Relaxed surfaces of CaMg4HgSi (P4/mmm)

Miller indices refer to the conventional cell with roughly a = 4.7 Å, c = 7.4 Å. A slab's termination, or an adsorbate's site, needn't be the most stable one. Unless it was free, the lattice is the bulk crystal's, which may come from another functional.

A (001) slab (2 Ca, 2 Hg, 8 Mg and 2 Si atoms), relaxed in r2SCAN with the first 5 atoms held:
14
Lattice="4.6552 0 0 0 4.6552 0 0 0 27.4161" pbc="T T F"
Ca 0 0 12.675
Hg 2.328 2.328 12.675
Mg 2.328 0 14.741
Mg 0 2.328 14.741
Si 0 0 16.291
Mg 2.328 0 7.419
Mg 0 2.328 7.419
Si 0 0 9.093
Mg 2.328 0 10.572
Mg 0 2.328 10.572
Mg 2.328 0 17.939
Mg 0 2.328 17.939
Hg 2.328 2.328 19.855
Ca 0 0 20.601

A (101) slab (8 Ca, 8 Hg, 32 Mg and 8 Si atoms), relaxed in r2SCAN:
56
Lattice="4.6552 0 0 0 17.1994 0 0 0 30.6767" pbc="T T F"
Ca 0 0.121 7.493
Mg 0 7.523 8.078
Mg 0 14.162 8.298
Mg 2.328 10.159 8.712
Mg 2.328 4.671 9.047
Mg 2.328 1.676 9.172
Hg 2.328 15.94 9.399
Si 0 3.044 9.49
Si 0 11.659 9.517
Hg 2.328 7.48 9.55
Mg 2.328 12.861 10.262
Mg 0 9.115 10.597
Mg 0 0.467 10.668
Ca 0 5.859 11.087
Ca 0 14.633 11.37
Mg 0 3.047 12.241
Mg 0 11.653 12.262
Mg 2.328 7.717 12.516
Mg 2.328 16.403 12.607
Si 0 0.511 13.432
Si 0 9.118 13.392
Hg 2.328 13.439 13.37
Hg 2.328 4.871 13.457
Mg 2.328 1.854 14.226
Mg 2.328 10.324 14.245
Mg 0 6.561 14.392
Mg 0 15.136 14.488
Ca 0 3.602 15.335
Ca 0 12.117 15.342
Mg 0 0.583 16.189
Mg 0 9.158 16.285
Mg 2.328 5.395 16.431
Mg 2.328 13.865 16.45
Hg 2.328 10.848 17.22
Si 0 15.208 17.245
Hg 2.328 2.28 17.307
Si 0 6.601 17.285
Mg 2.328 16.515 18.069
Mg 2.328 8.002 18.16
Mg 0 4.066 18.415
Mg 0 12.672 18.435
Ca 0 1.086 19.307
Ca 0 9.86 19.589
Mg 0 15.252 20.009
Mg 0 6.604 20.08
Mg 2.328 2.858 20.414
Hg 2.328 8.239 21.126
Si 0 4.06 21.16
Si 0 12.675 21.186
Hg 2.328 16.979 21.278
Mg 2.328 14.043 21.505
Mg 2.328 11.048 21.629
Mg 2.328 5.56 21.965
Mg 0 1.558 22.379
Mg 0 8.196 22.599
Ca 0 15.598 23.184

A (112) slab (5 Ca, 5 Hg, 20 Mg and 5 Si atoms), relaxed in r2SCAN with the first 7 atoms held:
35
Lattice="6.5835 0 0 0 9.7788 0 0 0 25.103" pbc="T T F"
Mg 1.646 8.058 12.378
Mg 4.938 8.058 12.378
Ca 0 0.914 12.551
Hg 3.292 0.914 12.551
Si 3.292 5.804 12.551
Mg 1.646 3.55 12.725
Mg 4.938 3.55 12.725
Mg 1.532 2.045 7.055
Mg 5.051 2.045 7.055
Ca 0 4.935 7.339
Mg 1.678 7.827 7.74
Mg 4.906 7.827 7.74
Hg 3.292 5.309 7.778
Si 3.292 0.235 7.863
Ca 3.292 3.012 9.793
Mg 1.656 0.335 9.946
Mg 4.927 0.335 9.946
Hg 0 3.08 10.202
Mg 1.617 5.745 10.246
Mg 4.966 5.745 10.246
Si 0 7.982 10.195
Si 0 3.625 14.908
Mg 1.617 5.862 14.857
Mg 4.966 5.862 14.857
Hg 0 8.527 14.901
Mg 1.656 1.494 15.157
Mg 4.927 1.494 15.157
Ca 3.292 8.595 15.31
Si 3.292 1.594 17.24
Hg 3.292 6.299 17.325
Mg 1.678 3.78 17.363
Mg 4.906 3.78 17.363
Ca 0 6.672 17.764
Mg 1.532 9.563 18.048
Mg 5.051 9.563 18.048

A (111) slab (8 Ca, 8 Hg, 32 Mg and 8 Si atoms), relaxed in r2SCAN with the first 20 atoms held:
56
Lattice="8.5997 0 0 3.5597 12.1642 0 0 0 27.0036" pbc="T T F"
Mg 1.823 2.537 11.79
Mg 9.163 5.578 11.79
Mg 7.903 8.619 11.79
Mg 6.643 11.66 11.79
Si 0.52 0.215 12.646
Si 6.6 6.297 12.646
Mg 6.556 0.935 13.502
Mg 5.296 3.976 13.502
Mg 4.036 7.017 13.502
Mg 11.376 10.058 13.502
Ca 3.56 1.475 14.144
Hg 2.3 4.516 14.144
Ca 9.639 7.557 14.144
Hg 8.379 10.598 14.144
Mg 9.163 2.015 14.786
Mg 7.903 5.056 14.786
Mg 6.643 8.097 14.786
Mg 5.383 11.138 14.786
Si 6.6 2.734 15.642
Si 4.08 8.816 15.642
Ca 4.008 8.634 7.83
Ca 6.503 2.564 7.856
Mg 7.458 5.992 8.122
Mg 4.944 12.073 8.119
Hg 4.758 5.271 8.327
Hg 10.853 11.327 8.335
Mg 1.885 5.978 8.495
Mg 7.97 12.069 8.511
Mg 3.034 2.724 8.722
Mg 9.114 8.799 8.718
Si 9.112 3.801 9.654
Si 6.607 9.882 9.663
Mg 7.983 1.35 10.408
Mg 5.471 7.43 10.402
Mg 4.085 10.341 10.642
Mg 6.597 4.257 10.656
Ca 3.512 5.009 11.063
Ca 9.593 11.087 11.069
Hg 4.829 1.965 11.23
Hg 10.917 8.055 11.203
Mg 4.082 3.896 16.256
Mg 10.146 9.799 16.318
Mg 5.259 0.636 16.739
Hg 8.416 7.235 16.882
Hg 2.273 0.866 16.986
Mg 2.697 6.985 17.061
Ca 9.605 4.334 17.548
Mg 5.775 6.861 17.745
Mg 4.168 10.68 17.716
Mg 8.141 1.366 17.823
Ca 7.495 10.118 18.048
Si 10.283 11.269 18.444
Mg 6.225 3.767 18.482
Si 3.857 5.132 18.546
Mg 3.413 2.477 19
Mg 5.812 1.027 19.849
